Relaxed structures from a DFT study of these cases:
- Mg on Ga's site with added H near the interface of amorphous HfO2 on amorphous InGa3Zn2O8
- Mg on Ga's site near the interface of amorphous HfO2 on amorphous InGa3Zn2O8

They can include metastable forms and reference structures, such as a clean host or a free molecule. Learned potentials proposed many of the starting structures, and made any amorphous part.

A periodic cell (Ga29HHf40In10MgO160Zn20, charge +2), relaxed in r2SCAN:
261
Lattice="11 0 0 0 11 0 0 0 25.96" pbc="T T T"
O 6.303 8.368 0.014
Ga 0.861 4.832 0.193
O 0.617 1.317 0.376
Ga 1.808 9.339 0.547
O 4.527 5.722 0.731
O 4.281 10.972 0.661
O 0.475 8.085 0.864
O 3.443 8.434 0.901
Zn 4.758 1.877 0.974
O 10.273 5.825 0.964
In 9.737 2.41 1.092
O 7.672 9.942 1.33
Zn 7.261 0.829 1.715
O 1.836 5.492 1.676
O 7.185 5.839 1.699
Zn 7.082 7.938 1.768
In 9.806 9.778 1.813
O 1.072 10.361 1.941
Ga 1.409 1.277 2.121
O 6.223 2.592 2.145
Zn 5.711 4.552 2.064
Ga 4.495 9.749 2.084
O 3.162 2.01 2.181
Ga 0.525 6.755 2.277
O 8.982 7.766 2.33
O 0.591 3.013 2.389
O 9.329 0.818 2.458
O 8.889 3.694 2.549
Ga 8.901 5.58 2.526
In 3.482 6.738 2.451
Zn 2.632 3.824 2.697
O 5.24 8.053 2.843
O 5.783 0.039 2.973
O 1.732 7.835 3.154
O 4.254 4.862 3.374
O 3.365 10.137 3.496
Zn 7.559 2.839 3.635
O 10.594 5.784 3.564
Zn 4.062 0.989 3.695
Ga 1.514 9.64 3.728
Ga 0.175 4.051 3.896
O 10.313 9.602 3.961
O 1.17 0.726 4.068
O 8.177 6.006 4.29
In 10.085 0.759 4.495
In 9.058 7.915 4.489
Ga 6.754 10.615 4.461
O 1.911 4.248 4.569
Ga 5.456 7.836 4.695
O 7.099 8.851 4.696
O 8.023 0.949 4.917
O 3.48 6.864 4.864
O 10.246 2.938 5.03
O 6.654 3.497 5.154
Ga 3.488 5.018 5.165
O 3.687 1.92 5.277
Ga 7.24 5.154 5.577
O 1.615 9.294 5.595
O 5.884 6.374 5.693
O 5.867 0.238 5.953
In 1.896 1.189 6.007
Ga 2.768 8.002 6.099
Zn 5.07 2.854 6.162
O 4.587 8.659 6.325
O 9.737 7.871 6.441
O 10.789 0.281 6.571
Ga 7.447 1.124 6.736
Zn 0.006 9.283 6.691
Ga 10.459 3.374 6.799
O 4.082 4.464 6.845
Ga 4.731 10.361 7.059
O 1.067 2.608 7.296
O 10.509 5.111 7.319
O 7.911 5.201 7.325
Zn 5.706 7.203 7.38
O 3.018 10.954 7.392
O 9.074 2.303 7.546
O 6.296 2.3 7.601
Ga 9.112 6.631 7.654
O 2.083 7.4 7.704
O 8.258 10.757 7.774
Ga 9.875 0.625 8.194
Zn 0.917 5.893 8.228
O 7.4 7.669 8.229
O 5.695 10.394 8.614
In 7.726 3.573 8.708
O 0.412 9.746 8.685
Ga 4.247 4.58 8.763
O 4.613 6.585 8.847
Ga 7.394 9.432 8.857
Ga 2.199 10.252 8.887
Zn 1.829 2.51 8.977
Zn 5.482 1.453 9.18
O 3.811 2.77 9.177
O 10.222 6.966 9.181
Ga 2.947 7.28 9.393
O 6.017 4.551 9.627
O 2.4 5.398 9.552
O 3.387 9.076 9.68
O 2.035 0.687 9.984
O 9.9 0.971 10.026
Ga 10.614 8.684 9.995
O 7.172 1.936 10.065
O 8.882 9.394 10.137
In 6.339 6.595 10.191
O 8.833 4.063 10.51
O 6.371 8.827 10.482
O 1.06 2.992 10.677
Mg 9.564 5.843 10.707
O 1.297 7.666 10.662
Ga 4.819 9.829 10.693
O 4.908 0.652 10.839
H 0.921 6.762 10.852
Ga 8.301 0.832 11.023
Zn 0.509 0.474 11.096
In 3.36 1.922 11.249
O 8.104 6.918 11.18
Ga 1.815 4.564 11.316
Zn 7.17 3.426 11.519
O 0.205 5.43 11.607
O 3.538 3.989 11.665
Ga 7.902 8.754 11.693
O 5.001 6.713 11.82
O 0.126 9.59 11.832
In 10.182 3.12 11.966
O 7.742 10.591 12.271
O 8.257 2.036 12.503
Ga 4.659 5.099 12.536
O 4.495 9.403 12.453
Ga 1.109 8.145 12.682
O 10.922 1.285 12.762
O 6.189 4.163 12.908
O 2.775 0.907 12.95
O 2.16 6.517 12.989
O 1.312 3.7 13.243
Zn 5.624 8.017 13.174
O 10.54 7.398 13.399
O 7.526 8.127 13.404
Zn 10.325 10.465 13.432
O 9.726 4.243 13.71
Hf 0.33 5.517 13.818
Zn 3.457 10.233 13.751
Hf 7.379 0.803 14.101
Hf 1.481 1.917 14.095
O 2.051 8.737 14.22
O 4.336 5.292 14.395
Zn 8.895 7.346 14.573
O 5.686 2.05 14.659
Hf 3.163 6.944 14.792
O 8.92 10.672 14.75
Hf 5.819 4.052 14.989
O 4.898 8.01 14.967
O 0.567 10.945 15.045
O 8.404 2.143 15.318
O 6.09 10.633 15.274
O 1.681 5.601 15.395
O 2.913 2.417 15.493
O 7.414 5.076 15.518
O 0.188 2.386 15.635
O 10.122 5.924 15.573
O 3.3 10.608 15.63
Hf 9.228 4.049 15.774
Hf 9.914 0.885 16.096
Hf 4.574 1.062 16.105
O 7.932 7.865 16.179
Hf 1.473 9.529 16.223
Hf 6.169 8.891 16.438
O 2.62 7.696 16.65
O 10.956 8.103 16.684
O 5.449 3.945 16.97
Hf 1.8 3.046 17.136
O 10.973 4.156 17.116
Hf 0.696 6.224 17.081
O 5.451 7.186 17.497
O 10.273 10.395 17.459
O 5.919 1.212 17.606
O 8.46 4.296 17.66
Hf 6.873 5.658 17.747
Hf 9.149 8.521 17.743
O 7.557 9.788 17.848
O 9.476 1.83 17.878
O 3.492 1.949 17.893
O 2.213 10.07 17.947
O 2.202 4.852 18.033
O 5.012 9.681 18.011
Hf 3.658 8.121 18.449
O 1.025 1.763 18.474
O 8.238 6.88 18.674
Hf 5.284 2.881 18.774
Hf 10.024 3.657 18.903
O 10.747 5.8 18.914
O 1.641 7.54 19.027
Hf 10.073 0.416 19.236
Hf 6.409 10.96 19.222
Hf 2.671 0.539 19.316
O 6.058 4.823 19.36
O 10.13 8.49 19.547
O 3.833 6.492 19.678
O 6.914 2.119 19.783
Hf 1.763 5.635 19.927
O 4.623 0.946 19.989
O 3.251 9.436 20.13
O 8.366 10.816 20.123
O 8.817 4.546 20.239
O 0.776 10.825 20.184
O 0.707 3.905 20.308
O 9.85 2.087 20.446
O 4.212 3.459 20.421
Hf 9.462 6.515 20.441
Hf 0.97 8.802 20.545
O 6.15 9.771 20.951
O 2.351 1.652 21.115
Hf 4.747 5.339 21.156
Hf 7.62 3.249 21.289
O 0.398 6.806 21.287
O 8.059 7.699 21.318
Hf 0.536 2.3 21.538
O 2.666 5.601 21.742
Hf 8.108 9.643 21.809
Hf 4.376 9.057 21.867
O 10.28 9.482 21.949
Hf 4.203 2.017 21.983
O 6.636 4.9 21.955
O 5.304 7.186 22.017
O 2.278 8.444 22.18
O 6.221 2.144 22.502
O 9.132 5.699 22.453
O 4.21 10.973 22.519
O 8.701 2.805 22.944
O 4.237 3.976 22.89
Hf 7.235 6.67 22.931
O 0.464 3.485 23.132
Hf 1.62 6.766 23.083
O 0.426 0.934 23.229
O 7.21 8.698 23.5
O 8.664 10.771 23.5
Hf 10.667 10.152 23.759
Hf 9.642 4.383 23.882
O 3.159 1.721 24.021
O 0.319 8.198 23.99
O 4.29 8.926 24.022
Hf 7.093 2.181 24.396
O 3.101 6.353 24.413
O 0.307 5.786 24.527
O 5.794 5.952 24.457
Hf 3.909 10.865 24.552
O 6.058 0.303 24.678
Hf 1.259 2.178 24.662
O 8.482 6.533 24.722
Hf 4.131 4.466 24.78
O 1.908 10.281 24.949
O 8.022 3.897 25.075
Hf 7.489 9.953 25.133
Hf 4.629 7.444 25.341
O 5.417 2.99 25.401
Hf 10.176 7.342 25.405
O 10.661 3.487 25.532
O 2.324 3.815 25.478
O 9.579 9.405 25.517
Zn 7.187 5.458 25.798
O 8.177 1.241 25.91

A periodic cell (Ga29HHf40In10MgO160Zn20), relaxed in r2SCAN:
261
Lattice="11 0 0 0 11 0 0 0 25.96" pbc="T T T"
O 6.309 8.357 -0.001
Ga 0.873 4.836 0.186
O 0.635 1.322 0.364
Ga 1.825 9.34 0.538
O 4.529 5.729 0.723
O 4.29 10.973 0.66
O 0.555 8.029 0.799
O 10.28 5.822 0.944
O 3.463 8.442 0.904
Zn 4.78 1.876 0.982
In 9.745 2.425 1.088
O 7.69 9.949 1.323
Zn 7.29 0.845 1.718
O 1.844 5.491 1.673
O 7.195 5.85 1.707
Zn 7.092 7.956 1.785
In 9.784 9.805 1.824
O 1.044 10.348 1.918
Ga 1.41 1.277 2.111
O 6.229 2.604 2.146
Zn 5.728 4.559 2.07
Ga 4.507 9.758 2.091
O 3.166 2.008 2.17
Ga 0.517 6.756 2.26
O 9.044 7.765 2.332
O 0.6 3.017 2.378
O 9.346 0.848 2.466
Ga 8.904 5.589 2.539
In 3.479 6.745 2.455
O 8.908 3.705 2.552
Zn 2.641 3.824 2.686
O 5.245 8.059 2.843
O 5.776 0.041 2.986
O 1.718 7.837 3.149
O 4.261 4.872 3.361
O 3.343 10.143 3.474
Zn 7.565 2.866 3.632
O 10.605 5.777 3.554
Zn 4.063 0.992 3.692
Ga 1.494 9.645 3.715
Ga 0.185 4.051 3.89
O 1.178 0.735 4.043
O 10.317 9.63 3.965
O 8.187 6.018 4.305
In 10.095 0.783 4.503
In 9.077 7.924 4.489
Ga 6.769 10.656 4.471
O 1.925 4.248 4.556
Ga 5.495 7.857 4.685
O 7.123 8.887 4.675
O 8.039 0.989 4.926
O 3.493 6.865 4.859
O 10.282 2.942 5.046
O 6.673 3.538 5.145
Ga 3.502 5.013 5.152
O 3.705 1.934 5.271
Ga 7.272 5.174 5.626
O 1.603 9.3 5.578
O 5.917 6.41 5.7
O 5.884 0.296 5.954
In 1.906 1.209 5.983
Ga 2.789 8.036 6.066
Zn 5.123 2.833 6.162
O 4.603 8.706 6.281
O 9.715 7.896 6.444
O 10.816 0.307 6.562
Zn 10.996 9.298 6.693
Ga 7.482 1.177 6.761
Ga 10.504 3.404 6.816
O 4.127 4.456 6.809
Ga 4.743 10.405 7.044
O 1.115 2.626 7.295
O 10.524 5.152 7.254
O 7.914 5.231 7.388
Zn 5.7 7.268 7.367
O 3.015 10.961 7.368
O 9.138 2.344 7.599
O 6.359 2.356 7.628
Ga 9.1 6.675 7.718
O 2.125 7.479 7.691
O 8.295 10.796 7.758
Ga 9.921 0.636 8.213
Zn 0.851 6.061 8.171
O 7.381 7.726 8.231
O 5.716 10.426 8.58
Ga 4.309 4.571 8.701
O 0.396 9.786 8.679
In 7.809 3.597 8.822
O 4.634 6.586 8.818
Ga 7.376 9.493 8.86
Ga 2.204 10.216 8.853
Zn 1.885 2.392 8.956
O 10.307 7.063 9.101
Zn 5.547 1.445 9.215
O 3.829 2.799 9.208
O 2.422 5.392 9.416
Ga 2.979 7.293 9.382
O 6.032 4.55 9.626
O 3.431 9.085 9.64
O 2.088 0.624 9.992
O 9.997 0.996 10.05
Ga 10.546 8.694 9.973
O 7.267 1.89 10.099
In 6.389 6.606 10.136
O 8.841 9.5 10.107
O 6.363 8.891 10.52
O 1.381 7.624 10.647
O 1.133 2.889 10.694
O 8.826 4.084 10.705
H 0.936 6.754 10.766
Ga 4.781 9.841 10.767
O 4.946 0.656 10.896
Ga 8.398 0.782 11.03
Ga 1.83 4.557 10.995
O 8.172 6.981 11.039
Zn 0.581 0.388 11.136
In 3.382 1.925 11.259
Zn 7.199 3.351 11.621
O 0.299 5.265 11.641
Mg 9.384 5.745 11.735
Ga 7.896 8.725 11.696
O 3.378 3.98 11.793
O 5.042 6.65 11.754
O 0.056 9.503 11.774
In 10.282 3.036 12.021
O 4.379 9.259 12.443
O 8.064 10.535 12.379
Ga 4.633 5.077 12.48
O 8.265 1.966 12.577
Ga 1.014 8.091 12.667
O 10.944 1.176 12.795
O 2.812 0.856 12.916
O 6.056 4.015 12.938
O 2.102 6.52 13.039
O 10.41 7.204 13.179
Zn 5.616 7.951 13.176
O 7.503 8.113 13.405
Zn 10.042 10.445 13.351
O 9.529 4.49 13.495
O 1.016 3.436 13.614
Hf 0.47 5.379 13.817
Zn 3.462 10.157 13.751
Hf 7.404 0.862 14.161
Hf 1.549 1.602 14.25
O 1.934 8.71 14.236
O 4.284 5.377 14.327
Zn 8.889 7.379 14.534
O 5.767 2.051 14.784
Hf 3.126 7.013 14.795
O 0.333 10.74 14.923
O 8.753 10.656 14.95
Hf 5.595 4.045 15.031
O 4.851 8.057 14.98
O 5.955 10.624 15.242
O 8.588 2.219 15.28
O 1.746 5.595 15.426
O 3.101 2.542 15.471
O 7.227 5.096 15.47
O 10.16 5.931 15.494
O 3.01 10.829 15.505
Hf 9.041 4.212 15.652
O 0.587 1.897 16.025
Hf 4.56 1.016 16.131
Hf 9.896 0.842 16.172
O 7.925 7.819 16.191
Hf 1.361 9.525 16.236
Hf 6.162 8.892 16.404
O 2.581 7.763 16.654
O 10.895 8.068 16.694
O 10.938 4.068 16.948
O 5.38 3.999 17.03
Hf 0.647 6.172 17.041
Hf 1.872 3.018 17.164
O 5.434 7.232 17.52
O 10.286 10.373 17.526
O 5.946 1.25 17.609
O 8.44 4.345 17.576
Hf 6.81 5.685 17.765
Hf 9.109 8.503 17.762
O 7.524 9.783 17.847
O 9.45 1.795 17.936
O 3.491 1.89 17.901
O 4.939 9.764 17.884
O 2.162 10.131 17.928
O 2.138 4.867 18.037
Hf 3.631 8.163 18.442
O 1.048 1.901 18.686
O 8.194 6.88 18.697
Hf 5.287 2.882 18.799
Hf 10.046 3.645 18.827
O 10.711 5.779 18.843
O 1.62 7.575 19.034
Hf 6.396 10.975 19.212
Hf 10.053 0.418 19.31
Hf 2.653 0.546 19.349
O 6.036 4.839 19.375
O 10.1 8.46 19.559
O 3.813 6.519 19.671
O 6.918 2.128 19.796
Hf 1.752 5.676 19.92
O 4.631 0.953 19.992
O 3.265 9.465 20.111
O 8.335 10.814 20.136
O 8.801 4.518 20.151
O 0.771 10.817 20.212
O 0.648 3.983 20.338
O 4.191 3.457 20.422
Hf 9.441 6.475 20.422
O 9.824 2.102 20.483
Hf 0.933 8.795 20.552
O 6.134 9.74 20.917
Hf 4.734 5.344 21.145
O 2.37 1.643 21.169
Hf 7.665 3.245 21.296
O 0.376 6.8 21.272
O 8.067 7.674 21.327
Hf 0.556 2.346 21.506
O 2.649 5.591 21.733
Hf 8.086 9.616 21.819
O 6.634 4.888 21.938
Hf 4.369 9.049 21.864
O 10.254 9.492 21.933
Hf 4.227 2.023 22.003
O 5.3 7.177 22.015
O 2.279 8.433 22.151
O 9.117 5.635 22.407
O 6.247 2.135 22.499
O 4.235 10.966 22.519
O 4.248 3.978 22.891
Hf 7.233 6.645 22.926
O 8.712 2.798 22.972
O 0.475 3.489 23.128
Hf 1.631 6.752 23.075
O 0.418 0.94 23.218
O 7.206 8.682 23.496
O 8.657 10.755 23.498
Hf 10.654 10.163 23.746
Hf 9.644 4.392 23.893
O 0.309 8.2 23.949
O 3.177 1.716 24.024
O 4.285 8.92 24.014
Hf 7.116 2.183 24.407
O 3.11 6.354 24.395
O 0.318 5.787 24.509
O 5.807 5.946 24.455
Hf 1.268 2.176 24.647
Hf 3.925 10.86 24.554
O 6.071 0.298 24.686
O 8.514 6.505 24.684
Hf 4.147 4.467 24.78
O 1.924 10.281 24.94
O 8.025 3.91 25.083
Hf 7.491 9.945 25.155
Hf 4.643 7.445 25.347
O 5.425 2.989 25.4
Hf 10.195 7.352 25.392
O 10.677 3.487 25.524
O 2.333 3.818 25.465
O 9.599 9.401 25.515
Zn 7.207 5.481 25.807
O 8.214 1.258 25.888

A periodic cell (Ga29HHf40In10MgO160Zn20), relaxed in r2SCAN:
261
Lattice="11 0 0 0 11 0 0 0 25.96" pbc="T T T"
O 6.199 8.45 0.033
Ga 0.832 4.878 0.153
O 0.603 1.336 0.413
Ga 1.762 9.406 0.576
O 4.207 0.008 0.663
O 4.461 5.761 0.744
O 10.241 5.901 0.93
O 0.395 8.18 0.899
O 3.381 8.476 0.932
Zn 4.731 1.887 0.99
In 9.752 2.433 1.121
O 7.755 9.96 1.272
O 1.777 5.556 1.641
Zn 7.284 0.84 1.694
O 7.14 5.867 1.694
Zn 7.017 8.006 1.782
In 9.783 9.826 1.867
Zn 5.631 4.59 1.98
O 1.016 10.407 1.998
O 6.201 2.651 2.094
Ga 4.455 9.786 2.095
Ga 1.393 1.299 2.172
O 3.135 2.037 2.212
Ga 0.488 6.819 2.28
O 0.55 3.028 2.39
O 8.931 7.811 2.4
Ga 8.861 5.741 2.522
In 3.435 6.744 2.502
O 9.239 0.921 2.595
O 9.003 3.835 2.564
Zn 2.498 3.864 2.635
O 5.808 0.025 2.859
O 5.194 8.057 2.869
O 1.705 7.884 3.175
O 4.182 4.789 3.307
Zn 7.523 3.079 3.443
O 3.325 10.244 3.491
O 10.538 5.873 3.561
Zn 4.033 1.075 3.776
Ga 10.985 4.083 3.844
Ga 1.498 9.692 3.778
O 10.282 9.672 4.023
O 1.147 0.812 4.127
O 8.111 6.085 4.308
Ga 6.63 10.585 4.428
O 1.727 4.332 4.51
In 8.986 8.002 4.546
In 10.01 0.802 4.631
Ga 5.402 7.692 4.72
O 3.519 6.743 4.795
O 6.973 8.83 4.783
O 6.689 3.536 5.04
O 10.145 2.993 5.096
Ga 3.444 4.733 5.09
O 3.637 2.491 5.169
O 7.974 0.566 5.27
O 5.312 0.387 5.494
Ga 7.279 5.151 5.613
O 1.636 9.255 5.601
O 5.88 6.3 5.837
Zn 5.37 2.469 5.935
In 1.915 1.49 5.981
Ga 2.723 7.867 6.015
O 4.506 8.593 6.287
O 9.751 7.947 6.468
O 10.953 0.432 6.635
Zn 0.047 9.365 6.705
Ga 4.622 10.342 6.846
Ga 10.404 3.519 6.85
Ga 7.357 0.606 7.036
O 3.517 4.781 6.961
O 8.205 5.027 7.224
O 3.031 0.139 7.303
O 1.165 2.939 7.276
O 10.768 5.263 7.297
Zn 5.687 7.307 7.44
O 6.451 2.152 7.514
Zn 1.677 5.293 7.475
Ga 9.276 6.555 7.575
O 2.007 7.309 7.607
O 9.34 2.39 7.84
O 6.153 10.353 7.88
O 8.614 10.645 7.983
O 7.515 7.525 8.205
Ga 10.1 0.699 8.336
O 0.43 9.826 8.675
In 7.789 3.522 8.757
Ga 4.203 4.682 8.774
Ga 7.615 9.276 8.845
Ga 2.241 10.362 8.801
O 4.572 6.695 8.893
Zn 1.784 2.625 9.005
Zn 5.434 1.665 9.127
O 3.804 2.855 9.108
H 0.058 6.564 9.095
O 10.188 6.952 9.282
Ga 2.794 7.332 9.332
O 6.035 4.6 9.374
O 3.492 9.15 9.399
O 2.457 5.4 9.561
O 1.938 0.761 9.895
O 7.135 1.973 10.126
In 6.329 6.579 10.147
Ga 10.783 8.794 10.117
O 9.962 0.988 10.201
O 8.991 9.286 10.242
O 6.393 8.919 10.302
O 4.732 0.561 10.488
O 8.832 4.085 10.584
O 1.372 7.809 10.571
Ga 4.78 9.771 10.69
O 1.263 3.027 10.797
Mg 9.54 5.877 10.929
Ga 8.284 0.853 11.044
Zn 0.613 0.467 11.229
In 3.344 1.957 11.167
O 8.018 6.913 11.198
Ga 1.917 4.767 11.328
Zn 7.326 3.438 11.678
O 3.6 3.983 11.671
O 0.128 5.169 11.703
Ga 7.876 8.748 11.709
O 5.115 6.642 11.86
O 0.209 9.604 11.894
In 10.316 3.074 11.969
O 7.587 10.62 12.222
O 4.502 9.279 12.392
Ga 4.751 5.037 12.546
Ga 1.184 7.968 12.496
O 8.365 1.988 12.56
O 2.187 6.309 12.831
O 2.884 0.878 12.875
O 0.044 1.281 12.893
O 6.212 4.042 13.018
Zn 5.713 7.963 13.215
O 10.578 7.292 13.269
O 1.392 3.642 13.451
O 7.594 8.251 13.455
Zn 10.394 10.388 13.469
Zn 3.461 10.15 13.653
O 9.739 4.133 13.781
Hf 0.32 5.416 13.831
Hf 7.438 0.758 14.101
Hf 1.681 1.872 14.145
O 2.098 8.584 14.085
O 4.302 5.224 14.38
Zn 8.96 7.405 14.524
Hf 3.185 6.899 14.724
O 8.943 10.634 14.742
O 5.776 1.963 14.751
O 4.924 7.922 14.978
Hf 5.673 3.947 15.085
O 0.515 10.702 15.056
O 6.119 10.558 15.278
O 8.528 2.104 15.35
O 1.681 5.651 15.37
O 3.172 2.461 15.511
O 3.252 10.595 15.513
O 7.285 5.005 15.583
O 10.08 5.924 15.56
O 0.554 2.058 15.833
Hf 9.1 4.081 15.77
Hf 9.985 0.817 16.109
Hf 4.639 0.91 16.145
O 7.975 7.818 16.175
Hf 1.559 9.421 16.18
Hf 6.195 8.815 16.419
O 2.716 7.663 16.62
O 10.986 8.065 16.712
O 10.954 4.072 17.009
O 5.4 3.955 17.08
Hf 0.657 6.152 17.052
Hf 1.884 2.966 17.167
O 10.132 10.355 17.512
O 5.994 1.208 17.625
O 5.489 7.177 17.574
O 8.454 4.265 17.713
Hf 6.849 5.602 17.814
Hf 9.14 8.466 17.752
O 3.521 1.829 17.901
O 9.555 1.808 17.887
O 4.937 9.732 17.869
O 7.498 9.669 17.898
O 2.154 10.084 17.91
O 2.169 4.817 18.013
Hf 3.691 8.082 18.439
O 1.083 1.809 18.614
O 8.234 6.827 18.71
Hf 5.292 2.822 18.823
Hf 10.073 3.63 18.887
O 10.751 5.75 18.895
O 1.667 7.524 19.015
Hf 6.418 10.922 19.206
Hf 10.075 0.402 19.264
Hf 2.688 0.486 19.334
O 6.109 4.743 19.453
O 10.13 8.419 19.558
O 3.842 6.43 19.655
O 6.932 2.087 19.818
Hf 1.782 5.626 19.915
O 4.647 0.927 20
O 3.292 9.422 20.096
O 8.358 10.794 20.111
O 0.78 10.777 20.19
O 0.732 3.91 20.34
O 8.883 4.51 20.285
O 4.182 3.434 20.436
O 9.877 2.068 20.457
Hf 9.453 6.491 20.457
Hf 0.958 8.765 20.517
O 6.132 9.729 20.905
O 2.378 1.576 21.154
Hf 4.734 5.321 21.176
Hf 7.601 3.272 21.287
O 0.394 6.78 21.279
O 8.053 7.682 21.34
Hf 0.576 2.283 21.517
O 2.659 5.602 21.743
Hf 8.081 9.632 21.802
Hf 4.376 9.051 21.874
O 10.248 9.463 21.935
Hf 4.215 2.008 22.009
O 6.626 4.912 22.002
O 5.272 7.178 22.013
O 2.278 8.442 22.139
O 6.222 2.155 22.527
O 9.111 5.728 22.527
O 4.263 10.968 22.541
O 8.707 2.782 22.922
O 4.225 3.973 22.903
Hf 7.202 6.694 22.961
O 0.502 3.463 23.128
Hf 1.62 6.772 23.068
O 0.409 0.944 23.236
O 7.08 8.752 23.448
O 8.634 10.767 23.473
Hf 10.646 10.16 23.733
Hf 9.681 4.328 23.824
O 3.16 1.718 24.028
O 0.362 8.228 23.986
O 4.213 8.922 24.028
Hf 7.091 2.232 24.422
O 3.065 6.354 24.418
O 0.273 5.804 24.491
O 5.754 5.99 24.485
Hf 3.909 10.865 24.57
O 6.074 0.338 24.747
Hf 1.262 2.159 24.684
Hf 4.114 4.49 24.779
O 8.384 6.793 24.771
O 8.005 4.013 24.978
O 1.886 10.342 24.973
Hf 7.48 9.933 25.117
O 5.404 3.029 25.416
Hf 10.168 7.391 25.379
Hf 4.574 7.47 25.381
O 10.653 3.505 25.529
O 2.305 3.824 25.487
O 9.59 9.45 25.457
Zn 7.218 5.548 25.788
O 8.223 1.379 25.923
